Relaxed structures from a DFT study of CH3O adsorbed on Rh(211)

They can include metastable forms and reference structures, such as a clean host or a free molecule. Learned potentials proposed many of the starting structures, and made any amorphous part.

A slab (CH3ORh72), relaxed in rev-vdW-DF2 with the first 36 atoms held:
77
Lattice="10.4379 0 0 -2.0876 10.227 0 0 0 25" pbc="T T F"
Rh 9.394 0.852 6
Rh 7.307 2.557 6
Rh 5.219 4.261 6
Rh 3.131 5.966 6
Rh 1.044 7.67 6
Rh -1.044 9.375 6
Rh 3.479 0 6.778
Rh 1.392 1.704 6.778
Rh -0.696 3.409 6.778
Rh 7.654 5.114 6.778
Rh 5.567 6.818 6.778
Rh 3.479 8.523 6.778
Rh 5.915 0.852 7.556
Rh 3.827 2.557 7.556
Rh 1.74 4.261 7.556
Rh -0.348 5.966 7.556
Rh 8.002 7.67 7.556
Rh 5.915 9.375 7.556
Rh 0 0 8.334
Rh 8.35 1.704 8.334
Rh 6.263 3.409 8.334
Rh 4.175 5.114 8.334
Rh 2.088 6.818 8.334
Rh 0 8.523 8.334
Rh 2.436 0.852 9.112
Rh 0.348 2.557 9.112
Rh 8.698 4.261 9.112
Rh 6.611 5.966 9.112
Rh 4.523 7.67 9.112
Rh 2.436 9.375 9.112
Rh 6.959 0 9.89
Rh 4.871 1.704 9.89
Rh 2.783 3.409 9.89
Rh 0.696 5.114 9.89
Rh -1.392 6.818 9.89
Rh 6.959 8.523 9.89
Rh 9.377 0.841 10.654
Rh 7.294 2.542 10.656
Rh 5.207 4.247 10.656
Rh 3.119 5.95 10.656
Rh 1.036 7.651 10.654
Rh -1.054 9.363 10.651
Rh 1.37 1.682 11.399
Rh 9.721 3.391 11.398
Rh 7.635 5.089 11.397
Rh 5.547 6.794 11.397
Rh 3.466 8.498 11.398
Rh 1.374 10.201 11.399
Rh 5.921 0.846 12.179
Rh 3.826 2.555 12.18
Rh 1.732 4.266 12.179
Rh -0.366 5.98 12.205
Rh 8.002 7.669 12.165
Rh 5.932 9.36 12.205
Rh 10.435 0.003 13.026
Rh 8.351 1.708 13.04
Rh 6.261 3.404 13.042
Rh 4.171 5.111 13.042
Rh 2.091 6.819 13.04
Rh 0.003 8.52 13.026
Rh 2.431 0.847 13.697
Rh 0.342 2.549 13.695
Rh 8.688 4.257 13.697
Rh 6.585 5.935 13.684
Rh 4.521 7.659 13.697
Rh 2.429 9.367 13.695
Rh 4.841 1.657 14.415
Rh 2.743 3.37 14.415
Rh 0.66 5.07 14.416
Rh 4.836 10.183 14.416
Rh 9.037 6.785 14.459
Rh 6.928 8.507 14.459
O 8.188 7.897 15.967
H -0.92 9.524 16.087
C -1.486 8.834 16.737
H -0.785 8.272 17.374
H 8.261 9.411 17.371

A slab (CH3ORh72), relaxed in rev-vdW-DF2 with the first 36 atoms held:
77
Lattice="10.4379 0 0 -2.0876 10.227 0 0 0 25" pbc="T T F"
Rh 9.394 0.852 6
Rh 7.307 2.557 6
Rh 5.219 4.261 6
Rh 3.131 5.966 6
Rh 1.044 7.67 6
Rh -1.044 9.375 6
Rh 3.479 0 6.778
Rh 1.392 1.704 6.778
Rh -0.696 3.409 6.778
Rh 7.654 5.114 6.778
Rh 5.567 6.818 6.778
Rh 3.479 8.523 6.778
Rh 5.915 0.852 7.556
Rh 3.827 2.557 7.556
Rh 1.74 4.261 7.556
Rh -0.348 5.966 7.556
Rh 8.002 7.67 7.556
Rh 5.915 9.375 7.556
Rh 0 0 8.334
Rh 8.35 1.704 8.334
Rh 6.263 3.409 8.334
Rh 4.175 5.114 8.334
Rh 2.088 6.818 8.334
Rh 0 8.523 8.334
Rh 2.436 0.852 9.112
Rh 0.348 2.557 9.112
Rh 8.698 4.261 9.112
Rh 6.611 5.966 9.112
Rh 4.523 7.67 9.112
Rh 2.436 9.375 9.112
Rh 6.959 0 9.89
Rh 4.871 1.704 9.89
Rh 2.783 3.409 9.89
Rh 0.696 5.114 9.89
Rh -1.392 6.818 9.89
Rh 6.959 8.523 9.89
Rh 9.377 0.841 10.654
Rh 7.294 2.542 10.656
Rh 5.207 4.247 10.656
Rh 3.119 5.951 10.656
Rh 1.036 7.651 10.654
Rh -1.054 9.363 10.651
Rh 1.37 1.682 11.399
Rh 9.721 3.391 11.398
Rh 7.635 5.089 11.397
Rh 5.547 6.794 11.397
Rh 3.466 8.498 11.398
Rh 1.374 10.201 11.399
Rh 5.921 0.846 12.179
Rh 3.826 2.555 12.18
Rh 1.732 4.266 12.179
Rh -0.365 5.98 12.205
Rh 8.002 7.67 12.165
Rh 5.932 9.36 12.205
Rh 10.435 0.003 13.025
Rh 8.351 1.708 13.04
Rh 6.261 3.404 13.042
Rh 4.171 5.111 13.042
Rh 2.091 6.819 13.04
Rh 0.004 8.52 13.025
Rh 2.431 0.847 13.697
Rh 0.342 2.549 13.695
Rh 8.688 4.258 13.697
Rh 6.586 5.935 13.685
Rh 4.521 7.659 13.697
Rh 2.429 9.367 13.695
Rh 4.841 1.657 14.415
Rh 2.743 3.37 14.415
Rh 0.66 5.07 14.416
Rh 4.836 10.183 14.416
Rh 9.038 6.786 14.459
Rh 6.929 8.508 14.459
O 8.196 7.907 15.965
H -0.918 9.539 16.064
C -1.473 8.849 16.723
H -0.762 8.293 17.354
H 8.279 9.427 17.362

A slab (CH3ORh72), relaxed in rev-vdW-DF2 with the first 36 atoms held:
77
Lattice="10.4379 0 0 -2.0876 10.227 0 0 0 25" pbc="T T F"
Rh 9.394 0.852 6
Rh 7.307 2.557 6
Rh 5.219 4.261 6
Rh 3.131 5.966 6
Rh 1.044 7.67 6
Rh -1.044 9.375 6
Rh 3.479 0 6.778
Rh 1.392 1.704 6.778
Rh -0.696 3.409 6.778
Rh 7.654 5.114 6.778
Rh 5.567 6.818 6.778
Rh 3.479 8.523 6.778
Rh 5.915 0.852 7.556
Rh 3.827 2.557 7.556
Rh 1.74 4.261 7.556
Rh -0.348 5.966 7.556
Rh 8.002 7.67 7.556
Rh 5.915 9.375 7.556
Rh 0 0 8.334
Rh 8.35 1.704 8.334
Rh 6.263 3.409 8.334
Rh 4.175 5.114 8.334
Rh 2.088 6.818 8.334
Rh 0 8.523 8.334
Rh 2.436 0.852 9.112
Rh 0.348 2.557 9.112
Rh 8.698 4.261 9.112
Rh 6.611 5.966 9.112
Rh 4.523 7.67 9.112
Rh 2.436 9.375 9.112
Rh 6.959 0 9.89
Rh 4.871 1.704 9.89
Rh 2.783 3.409 9.89
Rh 0.696 5.114 9.89
Rh -1.392 6.818 9.89
Rh 6.959 8.523 9.89
Rh 9.386 0.833 10.657
Rh 7.298 2.546 10.653
Rh 5.202 4.249 10.657
Rh 3.12 5.949 10.656
Rh 1.032 7.656 10.657
Rh -1.057 9.36 10.656
Rh 1.379 1.681 11.396
Rh 9.726 3.385 11.399
Rh 7.634 5.093 11.399
Rh 5.547 6.801 11.396
Rh 3.459 8.499 11.395
Rh 1.373 10.203 11.394
Rh 5.915 0.853 12.169
Rh 3.847 2.54 12.209
Rh 1.748 4.254 12.18
Rh -0.348 5.965 12.179
Rh 7.993 7.677 12.18
Rh 5.894 9.39 12.209
Rh 0.004 0.003 13.043
Rh 8.352 1.705 13.027
Rh 6.263 3.411 13.027
Rh 4.178 5.118 13.042
Rh 2.086 6.813 13.042
Rh -0.004 8.52 13.042
Rh 2.429 0.841 13.694
Rh 0.341 2.552 13.694
Rh 8.697 4.259 13.697
Rh 6.607 5.958 13.695
Rh 4.514 7.662 13.694
Rh 2.409 9.342 13.681
Rh 2.752 3.365 14.416
Rh 0.667 5.067 14.415
Rh 9.006 6.781 14.415
Rh 6.921 8.483 14.416
Rh 4.835 1.675 14.464
Rh 4.851 10.186 14.464
O 5.985 0.936 16.009
H 2.644 9.63 16.72
C 5.39 0.209 17.088
H 4.801 0.909 17.702
H 4.105 9.999 17.703

A slab (CH3ORh72), relaxed in rev-vdW-DF2 with the first 36 atoms held:
77
Lattice="10.4379 0 0 -2.0876 10.227 0 0 0 25" pbc="T T F"
Rh 9.394 0.852 6
Rh 7.307 2.557 6
Rh 5.219 4.261 6
Rh 3.131 5.966 6
Rh 1.044 7.67 6
Rh -1.044 9.375 6
Rh 3.479 0 6.778
Rh 1.392 1.704 6.778
Rh -0.696 3.409 6.778
Rh 7.654 5.114 6.778
Rh 5.567 6.818 6.778
Rh 3.479 8.523 6.778
Rh 5.915 0.852 7.556
Rh 3.827 2.557 7.556
Rh 1.74 4.261 7.556
Rh -0.348 5.966 7.556
Rh 8.002 7.67 7.556
Rh 5.915 9.375 7.556
Rh 0 0 8.334
Rh 8.35 1.704 8.334
Rh 6.263 3.409 8.334
Rh 4.175 5.114 8.334
Rh 2.088 6.818 8.334
Rh 0 8.523 8.334
Rh 2.436 0.852 9.112
Rh 0.348 2.557 9.112
Rh 8.698 4.261 9.112
Rh 6.611 5.966 9.112
Rh 4.523 7.67 9.112
Rh 2.436 9.375 9.112
Rh 6.959 0 9.89
Rh 4.871 1.704 9.89
Rh 2.783 3.409 9.89
Rh 0.696 5.114 9.89
Rh -1.392 6.818 9.89
Rh 6.959 8.523 9.89
Rh 9.377 0.841 10.654
Rh 7.294 2.542 10.656
Rh 5.207 4.247 10.656
Rh 3.119 5.951 10.656
Rh 1.036 7.651 10.654
Rh -1.054 9.363 10.651
Rh 1.37 1.682 11.399
Rh 9.721 3.391 11.398
Rh 7.635 5.089 11.397
Rh 5.547 6.794 11.397
Rh 3.466 8.498 11.398
Rh 1.374 10.201 11.399
Rh 5.921 0.846 12.179
Rh 3.826 2.555 12.18
Rh 1.732 4.266 12.179
Rh -0.366 5.98 12.205
Rh 8.002 7.669 12.165
Rh 5.932 9.36 12.205
Rh 10.435 0.003 13.025
Rh 8.351 1.708 13.04
Rh 6.261 3.404 13.042
Rh 4.171 5.111 13.042
Rh 2.091 6.819 13.04
Rh 0.003 8.52 13.025
Rh 2.431 0.847 13.697
Rh 0.342 2.549 13.695
Rh 8.688 4.257 13.697
Rh 6.585 5.935 13.684
Rh 4.521 7.659 13.697
Rh 2.429 9.367 13.695
Rh 4.841 1.657 14.415
Rh 2.743 3.37 14.415
Rh 0.66 5.07 14.416
Rh 4.836 10.183 14.416
Rh 9.038 6.785 14.459
Rh 6.929 8.508 14.459
O 8.19 7.902 15.966
H -0.9 9.513 16.077
C -1.481 8.84 16.731
H 8.266 9.436 17.348
H -0.794 8.279 17.384

A slab (CH3ORh72), relaxed in rev-vdW-DF2 with the first 36 atoms held:
77
Lattice="10.4379 0 0 -2.0876 10.227 0 0 0 25" pbc="T T F"
Rh 9.394 0.852 6
Rh 7.307 2.557 6
Rh 5.219 4.261 6
Rh 3.131 5.966 6
Rh 1.044 7.67 6
Rh -1.044 9.375 6
Rh 3.479 0 6.778
Rh 1.392 1.704 6.778
Rh -0.696 3.409 6.778
Rh 7.654 5.114 6.778
Rh 5.567 6.818 6.778
Rh 3.479 8.523 6.778
Rh 5.915 0.852 7.556
Rh 3.827 2.557 7.556
Rh 1.74 4.261 7.556
Rh -0.348 5.966 7.556
Rh 8.002 7.67 7.556
Rh 5.915 9.375 7.556
Rh 0 0 8.334
Rh 8.35 1.704 8.334
Rh 6.263 3.409 8.334
Rh 4.175 5.114 8.334
Rh 2.088 6.818 8.334
Rh 0 8.523 8.334
Rh 2.436 0.852 9.112
Rh 0.348 2.557 9.112
Rh 8.698 4.261 9.112
Rh 6.611 5.966 9.112
Rh 4.523 7.67 9.112
Rh 2.436 9.375 9.112
Rh 6.959 0 9.89
Rh 4.871 1.704 9.89
Rh 2.783 3.409 9.89
Rh 0.696 5.114 9.89
Rh -1.392 6.818 9.89
Rh 6.959 8.523 9.89
Rh 9.386 0.842 10.652
Rh 7.289 2.545 10.657
Rh 5.207 4.245 10.656
Rh 3.12 5.951 10.657
Rh 1.03 7.655 10.656
Rh -1.052 9.356 10.657
Rh 1.375 1.68 11.399
Rh 9.721 3.388 11.399
Rh 7.634 5.096 11.397
Rh 5.547 6.794 11.394
Rh 3.46 8.498 11.394
Rh 1.379 10.204 11.397
Rh 5.934 0.836 12.209
Rh 3.836 2.549 12.18
Rh 1.739 4.261 12.179
Rh -0.357 5.972 12.18
Rh 7.982 7.686 12.209
Rh 5.915 9.376 12.169
Rh 0.002 0.001 13.026
Rh 8.351 1.707 13.026
Rh 6.265 3.413 13.043
Rh 4.174 5.109 13.043
Rh 2.083 6.816 13.043
Rh 0.004 8.526 13.043
Rh 2.429 0.848 13.695
Rh 0.346 2.555 13.697
Rh 8.695 4.253 13.695
Rh 6.601 5.958 13.694
Rh 4.496 7.638 13.68
Rh 2.43 9.364 13.694
Rh 4.84 1.66 14.416
Rh 2.755 3.363 14.415
Rh 0.656 5.076 14.415
Rh 9.009 6.779 14.416
Rh 6.937 8.482 14.463
Rh 4.835 10.198 14.464
O 5.99 9.466 16.008
H 4.725 7.95 16.735
C 5.4 8.745 17.094
H 6.205 8.295 17.696
H 4.831 9.453 17.717
